Relaxed crystal structures

CCl4 (P21/c), relaxed in r2SCAN+D4:
{"group": "P2_1/c", "cell": {"a": 9.308, "b": 5.876, "c": 9.456, "beta": 104.43}, "sites": [["C", "4e", 0.2488, 0.0651, 0.1587], ["Cl", "4e", 0.0967, 0.5733, 0.7035], ["Cl", "4e", 0.2022, 0.1462, 0.6153], ["Cl", "4e", 0.29, 0.5713, 0.5066], ["Cl", "4e", 0.4059, 0.0512, 0.3096]]}

CNCl3 (Cmc21), relaxed in r2SCAN+D4:
{"group": "Cmc2_1", "cell": {"a": 6.36, "b": 10.465, "c": 6.935}, "sites": [["N", "4a", 0, 0.1378, 0], ["C", "4a", 0, 0.252, 0.0612], ["Cl", "4a", 0, 0.0198, 0.169], ["Cl", "4a", 0, 0.3032, 0.2961], ["Cl", "4a", 0, 0.3719, 0.8937]]}

CNCl3 (R3), relaxed in r2SCAN+D4:
{"group": "R3", "cell": {"a": 11.634, "c": 9.788}, "sites": [["N", "9b", 0.1306, 0.0341, 0], ["C", "9b", 0.0908, 0.1231, -0.0002], ["Cl", "9b", 0.2115, 0.2854, 0.0013], ["Cl", "9b", 0.3873, 0.0964, -0.0055], ["Cl", "9b", 0.5746, 0.1281, -0.0079]]}

CNCl3 (R3), relaxed in PBE+D3:
{"group": "R3", "cell": {"a": 11.64, "c": 9.96}, "sites": [["N", "9b", 0.1312, 0.0346, 0], ["C", "9b", 0.0914, 0.1242, -0.0002], ["Cl", "9b", 0.212, 0.2871, 0.0014], ["Cl", "9b", 0.3828, 0.0942, -0.0064], ["Cl", "9b", 0.5713, 0.1254, -0.0104]]}

C2NCl3 (R3m), relaxed in r2SCAN+D4:
{"group": "R3m", "cell": {"a": 7.353, "c": 8.531}, "sites": [["C", "3a", 0, 0, 0], ["C", "3a", 0, 0, 0.1708], ["N", "3a", 0, 0, 0.306], ["Cl", "9b", 0.8681, 0.1319, 0.9325]]}

(C4N2Cl4)(Cl2)2 (P-1), relaxed in r2SCAN+D4:
{"group": "P-1", "cell": {"a": 9.774, "b": 8.919, "c": 5.045, "alpha": 43.43, "beta": 81.51, "gamma": 77.54}, "sites": [["N", "2i", 0.0901, 0.0652, 0.071], ["C", "2i", 0.9587, 0.1643, -0.0283], ["C", "2i", 0.1345, 0.9023, 0.1018], ["Cl", "2i", 0.9054, 0.3737, -0.0634], ["Cl", "2i", 0.3045, 0.7775, 0.2305], ["Cl", "2i", 0.2708, 0.1963, 0.1771], ["Cl", "2i", 0.4189, 0.2911, 0.2516]]}

C2NCl3 (P-1), relaxed in r2SCAN+D4:
{"group": "P-1", "cell": {"a": 10.234, "b": 9.173, "c": 5.196, "alpha": 64.88, "beta": 40.24, "gamma": 56.71}, "sites": [["N", "2i", 0.1377, 0.0041, -0.0161], ["C", "2i", 0.0224, 0.1478, -0.0769], ["C", "2i", 0.1198, 0.8567, 0.0577], ["Cl", "2i", 0.0568, 0.3354, -0.1919], ["Cl", "2i", 0.2739, 0.6721, 0.1298], ["Cl", "2i", 0.4024, 0.0038, -0.0093]]}

(C3N3Cl3)(Cl2)2 (Cm), relaxed in r2SCAN+D4:
{"group": "Cm", "cell": {"a": 7.353, "b": 21.785, "c": 3.842, "beta": 121.24}, "sites": [["N", "2a", 0.8161, 0, 0], ["C", "2a", 0.1715, 0, -0.017], ["Cl", "2a", 0.4065, 0, -0.0055], ["N", "4b", 0.0886, 0.0544, -0.0225], ["C", "4b", 0.9102, 0.0511, -0.0146], ["Cl", "4b", 0.7918, 0.1184, -0.023], ["Cl", "4b", 0.2968, 0.161, -0.0134], ["Cl", "4b", 0.4777, 0.2315, 0.0012]]}

(C4N2Cl4)(Cl2)2 (P-1), relaxed in r2SCAN+D4:
{"group": "P-1", "cell": {"a": 10.623, "b": 9.994, "c": 3.814, "alpha": 72.75, "beta": 99.14, "gamma": 57.16}, "sites": [["N", "2i", 0.1391, 0.9474, -0.0627], ["C", "2i", 0.0178, 0.1193, -0.2002], ["C", "2i", 0.1262, 0.8258, 0.1382], ["Cl", "2i", 0.0409, 0.2719, -0.4533], ["Cl", "2i", 0.286, 0.6051, 0.3154], ["Cl", "2i", 0.4244, 0.8391, -0.1264], ["Cl", "2i", 0.637, 0.7688, -0.162]]}

(C3N3Cl3)(Cl2)2 (Cm), relaxed in r2SCAN+D4:
{"group": "Cm", "cell": {"a": 11.474, "b": 6.639, "c": 7.283, "beta": 108.24}, "sites": [["C", "2a", 0, 0, 0], ["C", "2a", 0.1012, 0, 0.3173], ["C", "2a", 0.2038, 0, 0.1023], ["N", "2a", 0.1024, 0, 0.9526], ["N", "2a", 0.2097, 0, 0.2872], ["N", "2a", 0.9932, 0, 0.1787], ["Cl", "2a", 0.1005, 0, 0.5493], ["Cl", "2a", 0.3391, 0, 0.0519], ["Cl", "2a", 0.4095, 0, 0.5716], ["Cl", "2a", 0.5605, 0, 0.8103], ["Cl", "2a", 0.6402, 0, 0.3448], ["Cl", "2a", 0.7949, 0, 0.2625], ["Cl", "2a", 0.8657, 0, 0.8151]]}

(C3N3Cl3)(Cl2)2 (Cm), relaxed in PBE+D3:
{"group": "Cm", "cell": {"a": 7.403, "b": 21.844, "c": 3.964, "beta": 121.75}, "sites": [["N", "2a", 0.8161, 0, 0], ["C", "2a", 0.1726, 0, -0.0133], ["Cl", "2a", 0.4062, 0, -0.0054], ["N", "4b", 0.0894, 0.0545, -0.0176], ["C", "4b", 0.9106, 0.0514, -0.0114], ["Cl", "4b", 0.7929, 0.1188, -0.0184], ["Cl", "4b", 0.2928, 0.1585, -0.0031], ["Cl", "4b", 0.4718, 0.2302, 0.0125]]}

(C3N3Cl3)(Cl2)2 (Cm), relaxed in PBE+D3:
{"group": "Cm", "cell": {"a": 11.514, "b": 6.763, "c": 7.335, "beta": 108.31}, "sites": [["C", "2a", 0, 0, 0], ["C", "2a", 0.1021, 0, 0.3181], ["C", "2a", 0.2048, 0, 0.1023], ["N", "2a", 0.1028, 0, 0.9531], ["N", "2a", 0.2105, 0, 0.2871], ["N", "2a", 0.9938, 0, 0.179], ["Cl", "2a", 0.1014, 0, 0.5493], ["Cl", "2a", 0.34, 0, 0.0519], ["Cl", "2a", 0.4062, 0, 0.5661], ["Cl", "2a", 0.559, 0, 0.8048], ["Cl", "2a", 0.6428, 0, 0.3412], ["Cl", "2a", 0.7992, 0, 0.2607], ["Cl", "2a", 0.8654, 0, 0.8159]]}
